Relaxed structures from a DFT study of a free-standing (101) film of 5 cation layers cut from tetragonal (P42/nmc) ZrO2; indexed on a 3.6 × 3.6 × 5.2 Å cell, with 1 × (O added as a peroxide) on each face per 45 Å² cell

They can include metastable forms, forms that only their symmetry keeps from distorting, and reference structures, such as a clean host or a free molecule. Many lattices were held, and may come from another functional. Learned potentials proposed many of the starting structures, and made any amorphous part.

A film (42 O and 20 Zr atoms), relaxed in r2SCAN+rVV10:
62
Lattice="7.1895 0 0 3.5947 6.3247 0 0 0 29" pbc="T T F"
O 6.349 0.776 6.984
O 0.354 0.131 7.547
O 3.508 0.268 7.901
O 5.413 3.717 7.995
O 8.924 3.699 7.973
Zr 5.325 1.487 8.613
Zr 7.168 4.662 8.559
Zr 1.815 1.435 8.723
Zr 3.562 4.566 8.677
O 3.569 2.445 9.224
O 7.167 2.186 9.307
O 9.159 5.889 9.445
O 5.254 5.841 9.531
O 7.226 4.473 10.601
O 3.557 4.433 10.758
O 1.837 1.667 10.92
O 5.329 1.646 10.961
Zr 7.172 2.548 11.512
Zr 8.989 5.706 11.535
Zr 3.593 2.546 11.571
Zr 5.374 5.694 11.571
O 7.194 0.287 12.119
O 3.571 0.206 12.187
O 5.445 3.8 12.406
O 8.915 3.793 12.426
O 3.608 2.382 13.616
O 7.155 2.359 13.633
O 5.36 5.913 13.921
O 8.995 5.955 13.884
Zr 3.578 0.471 14.486
Zr 7.18 0.49 14.501
Zr 5.382 3.642 14.511
Zr 8.97 3.623 14.496
O 3.562 4.482 15.114
O 7.197 4.525 15.076
O 5.357 1.731 15.38
O 1.811 1.754 15.363
O 3.52 0.313 16.591
O 7.239 0.32 16.57
O 5.393 3.907 16.811
O 8.959 3.826 16.877
Zr 5.371 1.568 17.426
Zr 7.185 4.744 17.426
Zr 1.792 1.565 17.485
Zr 3.569 4.731 17.463
O 3.635 2.468 18.035
O 7.127 2.445 18.078
O 9.003 6.005 18.239
O 5.333 5.964 18.396
O 7.306 4.597 19.466
O 3.4 4.549 19.552
O 1.797 1.927 19.691
O 5.394 1.669 19.772
Zr 7.149 2.678 20.274
Zr 8.996 5.872 20.319
Zr 3.639 2.628 20.385
Zr 5.391 5.777 20.439
O 3.552 0.396 21.003
O 7.229 0.415 21.024
O 5.457 3.846 21.096
O 8.612 3.981 21.45
O 2.617 3.337 22.016

A film (42 O and 20 Zr atoms), relaxed in r2SCAN+rVV10:
62
Lattice="7.1895 0 0 3.5947 6.3247 0 0 0 28.9" pbc="T T F"
O 3.836 1.127 6.997
O 6.708 6.17 7.156
O 7.137 0.275 7.637
O 9.111 3.683 7.758
O 5.341 3.62 7.964
Zr 1.975 1.362 8.208
Zr 3.586 4.741 8.416
Zr 5.495 1.521 8.579
Zr 7.262 4.454 8.566
O 7.374 2.361 9.055
O 8.773 5.864 9.243
O 3.516 2.013 9.328
O 5.461 5.932 9.358
O 3.53 4.458 10.428
O 7.167 4.405 10.594
O 5.497 1.683 10.737
O 1.775 1.604 11.139
Zr 3.599 2.549 11.414
Zr 5.412 5.75 11.421
Zr 8.991 5.688 11.41
Zr 7.238 2.522 11.483
O 3.659 0.249 12.009
O 7.15 0.17 12.064
O 5.304 3.816 12.292
O 9.033 3.842 12.31
O 3.591 2.36 13.524
O 7.167 2.379 13.511
O 8.977 5.948 13.825
O 5.412 5.951 13.776
Zr 3.596 0.493 14.387
Zr 7.198 0.468 14.397
Zr 8.999 3.638 14.402
Zr 5.38 3.652 14.375
O 3.593 4.522 14.976
O 7.192 4.495 14.983
O 1.775 1.767 15.272
O 5.397 1.756 15.27
O 3.536 0.33 16.473
O 7.238 0.317 16.47
O 5.388 3.918 16.726
O 8.989 3.858 16.751
Zr 5.387 1.587 17.315
Zr 7.195 4.753 17.307
Zr 1.801 1.576 17.382
Zr 3.584 4.748 17.373
O 3.638 2.469 17.938
O 7.148 2.465 17.959
O 9.002 6.025 18.14
O 5.351 5.988 18.291
O 3.417 4.567 19.447
O 7.312 4.61 19.354
O 1.802 1.945 19.596
O 5.414 1.695 19.663
Zr 7.161 2.707 20.17
Zr 9.006 5.894 20.214
Zr 3.651 2.639 20.276
Zr 5.399 5.795 20.336
O 3.565 0.417 20.894
O 7.237 0.425 20.922
O 5.468 3.868 20.999
O 8.622 4.007 21.345
O 2.631 3.364 21.903

A film (42 O and 20 Zr atoms), relaxed in r2SCAN+rVV10:
62
Lattice="7.1895 0 0 3.5947 6.3247 0 0 0 28.8" pbc="T T F"
O 3.358 1.137 7.016
O 7.676 6.178 7.152
O 7.235 0.28 7.662
O 5.268 3.698 7.764
O 9.036 3.629 7.965
Zr 5.213 1.365 8.228
Zr 3.604 4.735 8.423
Zr 1.691 1.532 8.587
Zr 7.124 4.469 8.573
O 7.004 2.378 9.056
O 5.614 5.874 9.249
O 3.667 2.044 9.337
O 8.886 5.938 9.371
O 3.645 4.481 10.436
O 7.21 4.414 10.61
O 1.682 1.687 10.738
O 5.421 1.605 11.132
Zr 3.594 2.552 11.428
Zr 5.39 5.696 11.395
Zr 8.962 5.761 11.444
Zr 7.138 2.533 11.489
O 3.516 0.273 12.001
O 7.24 0.172 12.099
O 9.076 3.807 12.3
O 5.329 3.854 12.306
O 3.626 2.361 13.543
O 7.169 2.395 13.514
O 8.95 5.983 13.766
O 5.421 5.917 13.856
Zr 3.581 0.5 14.426
Zr 7.199 0.467 14.391
Zr 9.003 3.642 14.373
Zr 5.385 3.675 14.408
O 3.568 4.549 14.943
O 7.228 4.483 15.034
O 5.414 1.747 15.285
O 1.768 1.781 15.256
O 3.508 0.334 16.499
O 7.255 0.287 16.493
O 5.344 3.97 16.701
O 9.068 3.869 16.799
Zr 5.446 1.608 17.31
Zr 1.801 1.589 17.371
Zr 7.216 4.706 17.355
Zr 3.6 4.77 17.404
O 7.163 2.537 17.666
O 3.713 2.454 18.061
O 8.968 6.052 18.19
O 5.344 5.987 18.363
O 7.291 4.528 19.428
O 1.727 2.1 19.462
O 3.376 4.592 19.551
O 5.58 1.763 19.743
Zr 3.704 2.609 20.213
Zr 9.055 5.997 20.226
Zr 5.386 5.73 20.376
Zr 7.372 2.776 20.571
O 3.548 0.512 20.834
O 7.317 0.444 21.035
O 5.348 3.861 21.138
O 8.503 4.287 21.646
O 2.037 3.004 21.784
